Relaxed structures: amorphous SiO2/HfO2 with an oxide layer of 50% Eu and 50% Ga

Each slab has the added oxide between SiO2 below and HfO2 above. Learned potentials melted, quenched and relaxed it. DFT then relaxed only its middle, for up to 12 steps.

A slab (Eu4Ga4Hf24O108Si24), relaxed in r2SCAN:
164
Lattice="10.5 0 0 0 10.5 0 0 0 29" pbc="T T F"
O 4.413 2.258 5.242
O 3.94 5.146 5.292
O 2.058 3.404 5.431
O 4.41 7.723 5.546
O 5.436 10.142 5.633
O 2.868 0.084 5.703
O 1.858 6.798 5.701
Si 3.628 3.621 5.776
O 9.622 7.086 5.75
O 0.536 1.276 5.939
O 7.02 7.79 5.908
Si 4.308 0.776 5.991
Si 3.434 6.524 6.028
O 0.703 9.109 6.12
Si 5.616 8.594 6.197
O 10.113 3.799 6.271
Si 0.883 2.815 6.36
O 7.891 5.193 6.381
Si 0.564 7.515 6.378
Si 1.424 10.497 6.439
Si 8.194 6.815 6.502
Si 8.693 3.921 7.045
O 8.135 2.381 7.093
O 3.928 3.719 7.365
O 4.317 1.161 7.582
O 3.536 6.479 7.638
O 5.439 8.671 7.814
O 1.507 2.741 7.876
O 0.491 7.145 7.974
O 1.609 0.13 8.061
O 6.822 0.281 8.11
O 8.406 7.182 8.082
Si 4.563 2.6 8.319
Si 7.302 1.797 8.377
O 6.127 2.892 8.417
O 8.848 4.271 8.605
O 10.119 1.345 8.946
Si 1.221 1.483 8.863
Si 9.74 7.282 9.021
Si 6.03 9.64 8.964
Si 3.525 6.462 9.284
O 4.074 2.774 9.812
O 3.132 7.948 9.78
O 9.932 8.674 9.799
O 7.862 1.753 9.909
O 4.623 10.038 9.856
O 2.402 5.504 10.019
O 9.917 6.038 10.093
O 4.938 6.127 10.102
O 7.001 9.031 10.074
Si 9.126 4.568 10.154
O 1.71 1.98 10.301
Si 9.404 1.645 10.351
Si 3.279 9.343 10.537
O 1.719 9.928 10.469
O 9.802 3.183 10.849
Si 3.064 2.518 11.002
Si 0.224 9.466 10.986
O 7.969 4.996 11.148
O 9.812 0.364 11.282
Si 2.347 5.315 11.672
Si 6.937 8.8 11.681
Si 5.056 6.339 11.758
O 3.583 1.357 11.948
O 2.805 3.769 11.949
O 5.586 7.894 12.043
O 8.244 8.109 12.179
O 3.37 9.392 12.207
O 3.496 6.309 12.274
O 0.331 8.573 12.312
O 0.968 5.38 12.462
O 6.659 10.119 12.603
O 6.597 2.554 12.694
Ga 7.276 4.191 12.701
O 5.901 5.401 12.713
Eu 9.549 6.435 12.7
Si 2.805 0.316 12.896
O 1.275 0.597 13.279
Ga 7.304 1.183 13.54
O 8.895 4.405 13.63
Eu 0.09 2.937 13.903
O 9.103 1.237 14.027
Eu 10.008 9.682 14.118
Eu 5.2 9.27 14.231
O 3.615 0.316 14.288
O 9.272 7.525 14.667
O 6.53 0.494 15.095
O 1.927 2.183 15.576
O 0.286 4.139 15.804
O 4.191 4.208 15.858
O 6.28 8.224 15.85
O 0.802 9.756 15.949
Hf 2.446 0.313 16.031
O 7.369 5.546 16.1
O 7.812 2.98 16.16
Hf 8.125 7.548 16.195
O 3.939 9.528 16.38
Hf 2.379 3.925 16.521
O 8.722 9.571 16.552
Hf 5.98 4.015 16.668
Hf 7.464 1.001 16.791
Hf 9.056 4.522 16.75
Ga 5.364 9.006 17.347
O 1.887 5.494 17.646
O 9.212 6.506 17.572
O 5.962 2.218 17.669
O 9.278 1.275 17.846
Hf 10.373 10.12 17.851
O 1.837 0.467 17.952
O 6.376 10.344 18.075
O 2.842 3.162 18.33
O 5.767 4.827 18.349
O 8.96 3.921 18.588
O 5.41 7.745 18.565
O 9.853 8.738 19.079
Ga 5.801 1.252 19.326
Hf 2.045 4.894 19.456
Hf 2.166 1.675 19.556
Hf 5.636 6.247 19.63
Hf 9.368 6.933 19.567
Hf 9.364 2.307 19.657
O 0.807 3.253 19.771
O 0.329 0.772 19.983
O 4.06 0.982 19.974
O 7.529 1.338 20.04
O 3.78 5.685 20.127
O 0.484 5.99 20.094
O 7.588 6.189 20.111
O 2.221 2.084 21.725
O 5.722 2.082 21.723
O 9.223 2.082 21.723
O 2.221 7.335 21.733
O 5.72 7.333 21.728
O 9.226 7.332 21.731
O 2.223 4.809 21.925
O 5.722 4.808 21.924
O 9.225 4.807 21.923
O 2.224 10.057 21.922
O 5.724 10.056 21.92
O 9.227 10.055 21.923
Hf 0.475 0.671 22.21
Hf 3.974 0.671 22.208
Hf 7.476 0.67 22.207
Hf 0.474 5.923 22.217
Hf 3.973 5.923 22.216
Hf 7.474 5.921 22.214
Hf 2.222 3.335 23.311
Hf 5.723 3.333 23.309
Hf 9.224 3.333 23.309
Hf 2.224 8.588 23.315
Hf 5.724 8.586 23.312
Hf 9.226 8.585 23.314
O 0.471 2.039 23.682
O 3.975 2.04 23.679
O 7.473 2.041 23.677
O 0.473 4.48 23.739
O 3.972 4.481 23.739
O 7.473 4.481 23.737
O 0.472 7.29 23.691
O 3.979 7.292 23.688
O 7.471 7.293 23.682
O 0.476 9.732 23.738
O 3.973 9.734 23.735
O 7.475 9.733 23.734

A slab (Eu4Ga4Hf24O108Si24), relaxed in r2SCAN:
164
Lattice="10.5 0 0 0 10.5 0 0 0 29" pbc="T T F"
O 0.461 9.756 5.177
O 0.655 1.933 5.282
O 9.621 7.134 5.372
O 3.019 0.403 5.61
O 9.746 4.379 5.676
Si 1.363 0.512 5.786
Si 9.87 8.713 5.871
O 8.379 9.39 5.86
Si 10.28 2.947 6.267
Si 9.252 5.818 6.32
O 5.738 10.232 6.29
O 7.651 5.815 6.725
O 3.642 8.702 6.728
Si 4.124 10.233 6.667
O 8.962 2.128 6.805
O 4.944 6.432 6.803
Si 7.14 9.61 6.918
O 2.16 6.698 7.267
O 0.056 8.493 7.323
O 1.25 0.537 7.403
Si 3.674 7.267 7.439
Si 6.43 6.566 7.518
O 0.745 3.134 7.583
O 6.796 8.162 7.581
O 10.139 5.967 7.676
Si 0.728 7.141 7.919
O 7.773 0.113 8.031
O 4.055 0.388 8.161
Si 8.644 1.46 8.257
Si 0.999 1.764 8.439
O 10.09 1.233 9.046
O 6.143 5.999 9.04
O 3.961 7.389 9.034
O 3.8 4.669 9.342
O 7.94 2.232 9.507
O 2.012 2.467 9.477
O 0.749 7.314 9.518
Si 4.657 6.042 9.742
Si 4.087 0.604 9.759
Si 3.225 3.352 10.121
O 4.356 2.169 10.159
O 2.622 0.108 10.31
O 5.132 10.159 10.577
Si 8.52 1.968 11.02
Si 0.785 7.471 11.107
O 4.761 6.179 11.309
O 8.932 0.411 11.408
O 9.694 3.018 11.466
O 2.109 8.298 11.462
O 2.727 3.906 11.568
O 10.028 8.394 11.691
Si 2.268 9.873 11.702
O 1.063 6.039 11.798
O 7.292 2.356 11.973
Si 5.048 10.025 12.219
O 0.914 0.015 12.313
Si 9.893 9.938 12.271
Si 1.958 4.918 12.573
O 3.486 9.904 12.743
O 5.235 1.021 12.768
O 5.891 8.802 12.775
Si 9.781 3.573 12.999
Si 6.405 1.976 13.239
O 0.807 4.063 13.338
O 8.762 4.834 13.277
Eu 5.246 6.787 13.269
O 3.01 5.51 13.717
O 9.418 9.945 13.856
O 5.925 3.284 14.002
O 9.482 2.457 14.102
O 7.181 1.007 14.342
Si 8.611 5.711 14.639
O 7.137 6.457 14.611
O 9.801 6.747 14.803
Si 8.275 10.495 14.933
O 2.296 9 15.259
O 4.875 7.742 15.424
O 7.884 9.053 15.598
Ga 3.048 0.169 15.708
O 2.152 3.399 15.727
Hf 3.073 4.988 15.72
Eu 0.128 2.647 15.947
Ga 6.648 7.757 15.947
Eu 0.105 8.372 15.866
Eu 6.654 3.308 16.01
O 8.53 4.725 15.995
O 4.72 0.663 16.136
O 8.898 0.803 16.203
O 5.011 4.879 16.246
O 1.438 0.804 16.264
Ga 3.319 7.993 16.4
O 1.916 6.527 16.504
O 6.88 7.048 17.704
O 9.981 7.167 17.774
O 3.19 9.643 17.754
O 6.771 1.843 17.854
O 10.49 4.553 17.915
O 10.332 9.715 17.904
O 3.202 4.7 18.028
O 3.938 7.242 17.966
O 6.799 9.801 17.992
O 10.32 1.799 18.096
O 6.878 4.503 18.051
Hf 8.552 0.391 18.233
Hf 5.059 0.464 18.159
O 3.28 1.683 18.196
Hf 8.672 5.584 18.166
Hf 1.529 0.474 18.326
Hf 5.112 5.578 18.271
Ga 1.543 5.584 18.359
Hf 10.283 8.286 19.441
Hf 6.835 3.021 19.537
Hf 6.799 8.314 19.458
Hf 3.322 8.351 19.52
Hf 3.277 3.117 19.55
Hf 10.387 3.136 19.582
O 5.007 9.433 19.647
O 5.052 4.13 19.694
O 8.647 4.163 19.666
O 1.575 6.91 19.71
O 1.57 9.429 19.715
O 8.573 9.384 19.682
O 5.19 1.626 19.93
O 8.485 1.606 19.911
O 1.578 4.195 19.858
O 8.535 6.833 19.873
O 1.521 1.667 20.002
O 5.246 6.843 19.969
O 3.331 2.753 21.593
O 6.833 2.754 21.593
O 10.334 2.751 21.596
O 3.334 8.003 21.591
O 6.837 8.004 21.59
O 10.336 8.004 21.589
O 3.333 0.226 21.786
O 6.835 0.228 21.787
O 10.333 0.225 21.789
O 3.334 5.476 21.788
O 6.831 5.476 21.788
O 10.331 5.476 21.79
Hf 1.583 1.34 22.077
Hf 5.084 1.34 22.075
Hf 8.585 1.341 22.078
Hf 1.583 6.59 22.073
Hf 5.083 6.591 22.074
Hf 8.581 6.59 22.076
Hf 3.333 4.003 23.178
Hf 6.831 4.004 23.177
Hf 10.332 4.004 23.179
Hf 3.333 9.254 23.175
Hf 6.834 9.255 23.175
Hf 10.333 9.251 23.177
O 5.082 2.707 23.548
O 1.583 7.958 23.544
O 5.085 7.96 23.545
O 8.583 7.959 23.546
O 1.583 2.708 23.55
O 8.584 2.709 23.55
O 1.583 5.149 23.601
O 5.082 5.15 23.602
O 8.579 5.149 23.604
O 1.584 10.399 23.603
O 5.083 10.4 23.6
O 8.582 10.401 23.605

A slab (Eu4Ga4Hf24O108Si24), relaxed in r2SCAN:
164
Lattice="10.5 0 0 0 10.5 0 0 0 29" pbc="T T F"
O 3.448 8.718 5.181
O 0.634 7.739 5.336
O 6.03 9.548 5.311
O 8.596 8.468 5.669
O 4.009 0.845 5.777
O 7.993 0.663 5.942
Si 2.166 7.961 5.907
Si 4.506 9.771 5.892
O 9.42 3.087 6.061
O 2.666 6.396 6.133
Si 7.485 9.611 6.084
O 3.148 3.468 6.245
O 9.349 5.873 6.152
Si 9.773 7.464 6.225
O 10.472 0.589 6.327
Si 9.185 1.55 6.62
Si 3.411 1.947 6.84
Si 2.521 4.906 6.841
Si 9.834 4.478 6.866
O 0.948 4.583 7.015
O 1.863 9.152 7.021
Si 1.078 0.036 7.383
O 2.069 1.305 7.498
O 4.611 9.432 7.49
O 7.209 9.273 7.646
O 10.144 7.732 7.802
O 4.399 2.02 8.137
O 8.902 1.745 8.221
O 3.348 5.159 8.198
O 9.188 4.302 8.355
Si 5.838 8.989 8.444
O 0.243 10.16 8.722
O 5.655 7.423 8.833
Si 10.361 8.568 9.158
Si 9.123 2.998 9.313
Si 4.858 2.289 9.632
Si 3.649 4.731 9.677
O 6.302 1.652 9.857
O 4.997 3.879 9.859
O 6.032 9.677 9.903
O 2.438 3.762 10.025
O 9 8.655 10.007
O 0.023 2.872 10.142
O 0.76 7.569 10.112
Si 4.904 7.246 10.307
O 8.064 3.361 10.471
O 3.783 6.092 10.475
O 3.814 1.578 10.654
O 3.993 8.559 10.66
Si 6.526 0.4 10.83
Si 1.183 3.595 10.995
O 8.071 0.202 11.202
O 5.981 6.853 11.41
O 0.913 5.142 11.482
Si 8.779 9.268 11.478
Si 0.861 6.802 11.581
Si 3.022 1.451 12.049
O 1.709 2.452 12.085
Si 7.794 3.656 12.056
Si 3.224 8.777 12.056
O 2.144 7.583 12.219
O 2.656 10.343 12.209
O 5.874 0.603 12.296
O 7.887 5.287 12.292
O 7.941 8.154 12.326
O 10.039 9.776 12.345
O 6.261 3.174 12.418
Si 7.153 6.722 12.494
O 10.275 7.089 12.724
O 8.846 2.788 12.94
O 3.99 1.87 13.322
Si 5.668 1.905 13.297
O 4.115 8.602 13.356
Hf 9.639 1.073 13.834
O 6.545 6.797 14.022
Hf 10.238 8.575 14.091
O 0.818 0.331 14.331
O 8.63 9.986 14.513
Ga 5.409 8.239 14.636
O 6.388 2.08 14.736
O 5.702 10.059 14.83
Eu 2.914 10.149 14.919
O 1.382 8.37 15.115
O 9.257 7.521 15.449
O 9.257 1.854 15.631
Ga 7.713 2.974 15.613
O 8.125 4.754 15.65
Ga 7.68 6.561 15.784
Ga 7.225 9.863 15.816
O 3.978 8.085 15.924
Eu 2.36 6.534 15.985
O 3.682 4.849 16.184
O 6.609 8.06 16.254
O 3.399 1.072 16.413
O 8.324 10.097 17.321
O 7.954 2.756 17.509
O 0.683 6.266 17.551
O 0.353 2.8 17.743
Eu 9.467 4.612 17.676
O 8.315 6.495 17.668
Eu 9.753 8.219 17.685
O 0.46 10.208 17.718
Hf 9.54 1.229 17.784
O 5.753 6.263 17.816
Hf 4.834 8.155 17.796
O 5.813 10.027 17.751
O 5.283 2.876 17.924
Hf 4.43 4.74 17.946
Hf 4.377 0.983 18.024
O 3.265 6.787 18.191
O 3.384 9.512 18.454
O 2.799 4.426 19.069
O 2.823 1.395 19.24
Hf 6.87 2.913 19.296
Hf 1.682 6.247 19.302
Hf 7.125 6.406 19.322
Hf 7.143 9.964 19.328
Hf 1.68 10.087 19.29
O 8.244 1.177 19.391
Hf 1.502 2.904 19.355
O 8.096 4.587 19.419
O 8.257 8.284 19.441
O 0.809 8.155 19.62
O 5.702 8.15 19.712
O 5.707 1.125 19.817
O 0.348 1.182 19.809
O 0.384 4.692 19.782
O 5.634 4.661 19.815
O 1.596 2.927 21.421
O 6.846 2.917 21.422
O 1.598 6.415 21.416
O 6.847 6.419 21.419
O 1.598 9.918 21.421
O 6.848 9.913 21.422
O 4.321 2.916 21.615
O 9.569 2.921 21.613
O 4.322 6.416 21.612
O 9.572 6.419 21.609
O 4.322 9.915 21.613
O 9.574 9.921 21.615
Hf 0.186 1.172 21.905
Hf 5.437 1.165 21.906
Hf 0.189 4.67 21.903
Hf 5.437 4.667 21.905
Hf 0.189 8.167 21.9
Hf 5.441 8.165 21.905
Hf 2.852 2.918 23.004
Hf 8.103 2.918 23.005
Hf 2.853 6.415 23.001
Hf 8.106 6.416 23.003
Hf 2.854 9.915 23.003
Hf 8.104 9.916 23.004
O 1.56 1.173 23.375
O 4 1.164 23.428
O 6.809 1.167 23.375
O 9.25 1.169 23.43
O 1.561 4.673 23.378
O 4.003 4.666 23.429
O 6.812 4.67 23.375
O 9.253 4.668 23.428
O 1.562 8.167 23.372
O 4.002 8.165 23.429
O 6.812 8.168 23.379
O 9.254 8.166 23.425

A slab (Eu4Ga4Hf24O108Si24), relaxed in r2SCAN:
164
Lattice="10.5 0 0 0 10.5 0 0 0 29" pbc="T T F"
O 0.962 0.732 5.346
O 6.463 9.793 5.293
O 8.982 10.395 5.354
O 8.366 7.775 5.531
O 3.79 0.089 5.574
O 9.45 2.54 5.594
O 7.145 3.904 5.674
O 9.337 5.275 5.904
Si 7.912 9.303 5.872
Si 9.97 1.032 5.954
O 4.889 5.607 5.977
O 4.597 8.189 6.021
Si 5.062 9.721 6.131
Si 2.286 0.317 6.21
O 4.737 3.018 6.217
Si 8.681 3.822 6.241
Si 5.747 4.28 6.408
Si 9.066 6.73 6.585
Si 4.341 6.861 6.882
O 0.046 7.358 6.915
O 1.889 9.407 6.922
O 2.49 1.681 7.084
O 2.732 6.909 7.227
Si 3.699 2.698 7.406
Si 1.471 7.931 7.479
O 7.829 9.237 7.505
O 9.979 0.842 7.57
O 5.452 10.163 7.67
O 8.011 6.479 7.845
O 8.748 3.639 7.861
O 3.157 4.156 7.947
O 6.177 4.528 7.959
O 5.326 6.929 8.191
O 4.516 2.015 8.625
O 0.675 4.201 8.585
Si 6.609 5.971 8.566
Si 6.807 9.943 8.56
O 7.634 0.772 9.004
Si 9.276 0.828 9.026
Si 9.742 3.675 9.13
O 1.226 8.229 9.067
Si 2.173 4.332 9.207
O 9.8 10.002 9.738
O 9.738 2.191 9.777
O 2.431 5.746 9.924
O 9.419 7.39 9.884
O 6.439 9.05 9.91
O 7.075 6.085 10.097
Si 10.495 8.589 10.061
Si 3.997 2.235 10.194
O 2.596 3.101 10.182
O 9.293 4.723 10.267
Si 8.665 6.165 10.564
O 4.265 7.616 10.585
O 3.659 0.822 10.868
Si 3.258 6.455 11.131
O 5.066 3.015 11.152
Si 5.545 8.433 11.151
O 0.372 8.697 11.596
O 4.148 5.343 11.859
O 5.068 9.604 12.145
O 8.639 6.417 12.183
O 2.202 7.07 12.151
Si 3.801 0.111 12.327
Si 5.14 4.158 12.309
O 6.679 4.736 12.339
O 6.267 7.475 12.306
O 2.423 9.808 12.61
Si 1.541 8.437 12.706
Si 7.153 6.199 12.825
O 4.123 1.109 13.514
O 4.921 3.845 13.858
O 0.692 8.363 14.083
O 7.24 6.283 14.437
O 3.328 8.046 14.381
O 1.928 4.348 14.766
Eu 9.133 7.957 14.928
O 7.264 9.306 14.936
Eu 5.375 7.987 14.99
Ga 5.006 1.215 15.105
O 6.852 1.755 15.143
Ga 3.68 4.316 15.208
Eu 7.268 4.029 15.63
Ga 0.358 4.437 15.581
Ga 7.981 0.356 15.656
Eu 2.178 9.126 15.675
O 9.5 3.127 15.757
O 4.582 5.879 15.825
O 9.842 6.009 15.791
O 9.661 9.948 15.848
O 4.481 10.028 15.866
O 4.265 2.674 15.998
O 0.573 8.066 17.427
O 8.358 0.975 17.503
O 5.892 4.291 17.503
O 0.541 4.429 17.532
O 8.54 7.912 17.531
O 5.74 7.955 17.451
O 3.226 8.054 17.523
O 8.446 4.524 17.636
O 0.424 0.987 17.667
O 5.717 0.992 17.706
O 3.309 4.453 17.736
O 3.2 0.899 17.787
Hf 9.809 2.689 17.848
Hf 4.56 6.173 17.826
Hf 9.82 6.246 17.869
Hf 9.851 9.727 17.906
Hf 4.514 2.664 18.022
Hf 4.594 9.762 17.967
Hf 7.171 7.925 19.07
Hf 1.948 7.979 19.132
Hf 1.832 0.995 19.198
Hf 7.129 0.973 19.167
Hf 7.146 4.435 19.172
Hf 1.911 4.476 19.161
O 6.051 6.184 19.245
O 0.797 6.246 19.267
O 0.755 2.777 19.352
O 0.814 9.684 19.369
O 6.09 9.655 19.354
O 6.023 2.723 19.478
O 8.566 2.674 19.519
O 8.579 9.729 19.532
O 3.25 2.722 19.642
O 8.573 6.241 19.569
O 3.314 6.275 19.552
O 3.341 9.625 19.624
O 7.419 0.969 21.242
O 7.419 4.464 21.242
O 7.421 7.962 21.239
O 2.166 0.963 21.256
O 2.167 4.452 21.263
O 2.169 7.95 21.256
O 4.69 0.965 21.44
O 4.692 4.462 21.445
O 4.693 7.961 21.436
O 9.947 7.965 21.447
O 9.944 0.965 21.452
O 9.945 4.463 21.455
Hf 3.572 2.712 21.742
Hf 8.829 2.715 21.734
Hf 3.574 6.211 21.741
Hf 8.83 6.215 21.73
Hf 3.576 9.711 21.733
Hf 8.831 9.714 21.731
Hf 0.912 0.961 22.843
Hf 6.16 0.965 22.825
Hf 0.91 4.46 22.847
Hf 6.163 4.465 22.827
Hf 0.911 7.96 22.841
Hf 6.163 7.964 22.822
O 2.203 2.705 23.22
O 7.45 2.718 23.199
O 2.202 6.209 23.215
O 7.451 6.218 23.194
O 2.203 9.706 23.204
O 7.45 9.715 23.192
O 5.011 2.714 23.261
O 10.26 2.712 23.271
O 5.012 6.218 23.261
O 10.259 6.215 23.267
O 5.012 9.714 23.255
O 10.261 9.712 23.268

A slab (Eu4Ga4Hf24O108Si24), relaxed in r2SCAN:
164
Lattice="10.5 0 0 0 10.5 0 0 0 29" pbc="T T F"
O 3.967 4.629 5.205
O 3.258 1.998 5.44
O 1.226 3.705 5.496
O 4.621 7.228 5.538
Si 2.859 3.557 5.8
O 6.643 5.344 5.868
Si 5.016 5.669 5.952
O 9.304 4.615 6.248
O 6.356 9.007 6.202
O 9.648 1.973 6.268
O 8.404 7.239 6.306
O 3.869 9.921 6.257
O 8.76 9.915 6.429
Si 10.417 3.417 6.479
Si 4.815 8.59 6.472
Si 8.084 5.656 6.633
Si 3.644 0.997 6.687
Si 7.81 8.662 6.834
Si 8.967 0.831 7.217
O 5.014 1.647 7.275
O 2.965 3.715 7.411
O 4.716 5.544 7.53
O 2.458 1.23 7.829
O 7.546 1.38 7.775
O 0.539 3.223 7.997
O 4.599 8.04 8.001
O 2.336 6.853 8.185
O 8.011 5.58 8.261
Si 6.07 1.26 8.422
Si 2.073 2.758 8.363
Si 3.93 6.607 8.427
O 9.85 0.458 8.511
O 7.625 8.585 8.467
O 5.637 10.237 8.791
O 10.43 6.488 8.985
O 0.984 8.976 9.077
Si 1.234 7.378 9.3
Si 9.06 5.83 9.49
Si 6.62 9.235 9.573
O 5.818 2.235 9.689
Si 0.202 10.237 9.689
O 2.192 3.033 9.935
O 4.307 6.185 9.989
O 1.368 0.633 10.386
O 9.381 4.564 10.449
O 5.813 8.154 10.399
O 8.382 6.907 10.46
O 7.165 10.223 10.737
O 1.645 7.107 10.827
O 9.706 9.814 10.872
Si 1.465 2.09 11.06
Si 5.192 6.911 11.15
Si 6.05 2.571 11.253
O 7.607 2.994 11.343
O 10.42 2.45 11.4
Si 9.141 3.437 11.594
O 4.873 3.573 11.793
O 6.44 6.263 12.004
Si 7.949 6.917 11.993
O 5.857 1.333 12.277
O 2.516 2.202 12.29
Ga 2.417 6.561 12.324
O 4.151 7.335 12.341
Si 6.741 10.474 12.304
O 8.091 8.435 12.437
Si 9.223 9.597 12.393
Si 3.576 3.374 12.786
O 2.735 4.788 12.821
O 8.229 0.293 12.985
O 8.957 6.213 13.003
O 5.862 9.443 13.11
O 9.196 3.751 13.188
O 10.487 9.229 13.252
Ga 4.697 8.352 13.907
O 1.98 7.089 14.009
Si 9.266 5.092 14.113
O 3.884 3.066 14.343
O 3.347 9.407 14.52
Hf 1.357 8.965 14.594
O 1.348 0.511 14.873
O 0.138 5.187 14.875
Eu 2.277 5.02 15.165
O 8.048 5.152 15.238
O 5.243 7.194 15.245
Eu 3.466 1.032 15.463
Ga 0.228 1.647 15.718
O 8.86 1.719 15.787
O 8.328 9.019 15.777
O 1.495 3.042 15.884
Ga 6.552 6.099 15.861
O 5.528 10.444 15.9
Hf 7.454 0.207 16.058
O 0.609 8.662 16.318
O 6.134 4.613 16.893
Eu 8.282 3.586 17.077
O 6.976 7.126 17.425
Eu 4.922 8.657 17.438
O 3.221 4.556 17.46
O 3.016 9.918 17.474
O 0.444 1.466 17.569
O 3.45 2.011 17.631
O 6.582 2.071 17.564
O 3.068 7.275 17.619
Hf 8.803 8.249 17.573
O 10.244 6.861 17.769
O 10.291 4.097 17.854
Hf 1.587 3.259 17.981
Hf 4.936 3.427 17.986
O 7.451 9.986 17.951
Hf 1.494 8.577 18.114
O 10.001 9.45 18.566
O 8.204 4.788 19.065
Hf 3.319 0.627 19.18
Hf 6.694 0.89 19.228
Hf 10.167 5.614 19.245
Hf 3.231 6.007 19.177
O 5.069 10.147 19.161
Hf 10.443 0.701 19.302
Hf 6.727 6.128 19.269
O 1.589 4.784 19.412
O 5.033 4.838 19.362
O 8.591 1.672 19.601
O 5.022 7.346 19.592
O 8.406 7.352 19.648
O 1.669 10.033 19.579
O 1.609 2.079 19.698
O 5.048 2.155 19.686
O 1.568 7.291 19.726
O 3.293 0.903 21.336
O 6.79 0.905 21.334
O 10.288 0.903 21.331
O 3.293 6.153 21.334
O 6.786 6.154 21.336
O 10.291 6.152 21.331
O 3.294 3.43 21.527
O 6.787 3.431 21.528
O 10.292 3.428 21.526
O 3.293 8.68 21.527
O 6.789 8.682 21.526
O 10.291 8.68 21.526
Hf 1.543 2.314 21.814
Hf 5.04 2.313 21.818
Hf 8.54 2.314 21.816
Hf 1.541 7.565 21.813
Hf 5.041 7.563 21.817
Hf 8.54 7.565 21.816
Hf 3.293 4.9 22.918
Hf 6.79 4.899 22.92
Hf 10.292 4.9 22.915
Hf 3.293 10.149 22.918
Hf 6.792 10.151 22.918
Hf 10.292 10.152 22.916
O 1.537 0.946 23.288
O 5.045 0.944 23.294
O 8.543 0.944 23.291
O 5.039 3.749 23.349
O 1.544 3.752 23.341
O 8.54 3.75 23.342
O 1.538 6.194 23.285
O 5.041 6.193 23.292
O 8.543 6.191 23.286
O 1.544 9.004 23.339
O 5.042 9.001 23.345
O 8.54 9.002 23.342

A slab (Eu4Ga4Hf24O108Si24), relaxed in r2SCAN:
164
Lattice="10.5 0 0 0 10.5 0 0 0 29" pbc="T T F"
O 2.502 4.258 5.093
O 5.231 5.897 5.315
O 10.445 3.09 5.512
Si 3.899 4.96 5.743
O 7.493 2.953 5.937
O 7.966 6.501 5.972
Si 1.437 3.488 6.106
O 4.702 3.563 6.07
Si 9.06 3.06 6.452
Si 6.396 6.218 6.459
O 0.376 6.528 6.485
O 3.147 6.063 6.715
O 2.119 2.193 6.77
Si 6.14 3.351 6.819
Si 9.309 6.097 6.855
O 9.16 4.525 7.096
O 5.918 7.503 7.315
O 6.425 4.864 7.396
Si 1.668 5.991 7.406
O 9.197 1.808 7.485
O 1.319 4.409 7.466
O 5.834 2.175 7.889
O 3.481 0.656 8.135
O 5.696 10.062 8.054
Si 2.323 1.757 8.323
O 9.209 6.753 8.303
Si 6.169 8.598 8.475
Si 5.029 0.92 8.554
O 7.749 8.847 8.666
O 0.892 1.212 8.844
O 1.892 6.64 8.885
Si 9.854 1.72 8.968
O 2.95 2.809 9.402
O 9.754 3.288 9.444
Si 8.772 7.834 9.391
O 5.621 8.05 9.922
O 10.042 8.66 9.944
O 9.213 0.906 10.243
O 4.963 1.23 10.159
Si 1.871 6.267 10.474
O 0.817 5.057 10.634
O 7.965 7.081 10.582
Si 3.933 2.4 10.652
Si 10.16 3.95 10.868
O 4.805 3.668 11.087
O 3.246 5.752 11.136
Si 6.488 7.399 11.177
O 1.601 7.701 11.188
Si 0.371 8.719 11.338
O 0.829 10.455 11.475
O 0.259 2.574 11.632
Si 10.009 1.121 11.669
O 5.749 6.069 11.744
O 8.99 4.545 11.766
O 2.958 1.888 11.856
Si 4.499 5.056 11.878
O 6.634 8.438 12.411
Si 2.168 0.564 12.458
O 3.145 9.851 12.465
O 10.012 8.454 12.613
O 9.246 0.791 13.022
O 4.15 4.61 13.411
O 0.649 5.636 13.437
Ga 9.324 4.922 13.534
Eu 4.9 9.325 13.582
O 1.352 1.155 13.697
Eu 8.392 9.273 13.786
O 6.521 0.214 14.193
Eu 1.861 3.493 14.196
O 9.925 3.328 14.27
O 8.046 5.889 14.409
O 2.533 7.504 14.569
O 6.63 2.833 14.659
Si 1.291 6.462 14.681
Ga 5.123 3.829 14.83
Hf 10.208 1.533 15.046
O 3.806 2.463 15.171
Si 6.749 1.372 15.312
O 5.233 7.813 15.257
O 0.093 7.322 15.391
O 3.767 10.187 15.432
O 10.072 9.947 15.509
O 1.807 5.237 15.632
Hf 6.942 6.789 15.735
O 7.89 8.488 15.761
O 8.221 1.129 16.038
O 1.145 2.337 15.956
O 5.496 5.138 16.049
Si 3.963 1.143 16.155
Hf 3.511 8.13 16.229
Si 0.162 8.652 16.28
O 5.609 1.173 16.519
O 1.655 8.973 16.837
O 3.552 6.585 17.549
O 3.169 1.125 17.581
Hf 8.628 10.225 17.63
O 7.195 6.385 17.715
O 9.831 8.556 17.688
O 3.634 3.777 17.946
Eu 1.588 4.857 17.86
O 10.159 3.504 18.008
O 10.223 6.105 17.958
O 10.498 0.562 18.076
O 6.937 3.808 18.052
Hf 5.208 4.988 18.089
O 3.794 9.114 18.065
O 6.855 9.278 18.105
Ga 1.769 10.297 18.355
Hf 8.703 4.91 18.451
Ga 5.278 10.071 18.634
O 8.251 1.143 18.995
O 5.211 1.219 19.371
Hf 10.471 2.168 19.425
Hf 3.397 2.393 19.413
Hf 6.864 2.447 19.535
O 5.236 6.442 19.488
O 1.748 6.451 19.535
Hf 3.428 7.549 19.459
Hf 10.4 7.485 19.46
Hf 7.035 7.664 19.494
O 1.813 1.138 19.69
O 1.628 8.925 19.75
O 1.644 3.558 19.86
O 8.62 6.323 19.877
O 8.72 8.868 19.931
O 8.661 3.554 20.012
O 5.16 3.692 19.95
O 5.247 8.858 20.06
O 3.429 2.463 21.582
O 6.931 2.465 21.581
O 10.431 2.463 21.581
O 3.43 7.713 21.584
O 6.934 7.714 21.584
O 10.432 7.713 21.583
O 3.436 4.989 21.778
O 6.936 4.992 21.775
O 10.437 4.99 21.778
O 3.434 10.239 21.778
O 6.935 10.24 21.775
O 10.435 10.239 21.777
Hf 1.685 3.875 22.067
Hf 5.186 3.876 22.065
Hf 8.685 3.877 22.065
Hf 1.684 9.125 22.069
Hf 5.185 9.127 22.067
Hf 8.684 9.126 22.068
Hf 3.436 1.212 23.166
Hf 6.936 1.213 23.164
Hf 10.435 1.212 23.166
Hf 3.437 6.46 23.168
Hf 6.937 6.461 23.167
Hf 10.437 6.461 23.168
O 1.681 2.505 23.541
O 5.183 2.506 23.537
O 8.682 2.506 23.537
O 1.682 7.755 23.543
O 5.183 7.756 23.539
O 8.685 7.756 23.541
O 1.686 0.064 23.592
O 5.187 0.065 23.591
O 8.685 0.064 23.591
O 1.688 5.313 23.593
O 5.188 5.314 23.591
O 8.686 5.315 23.591
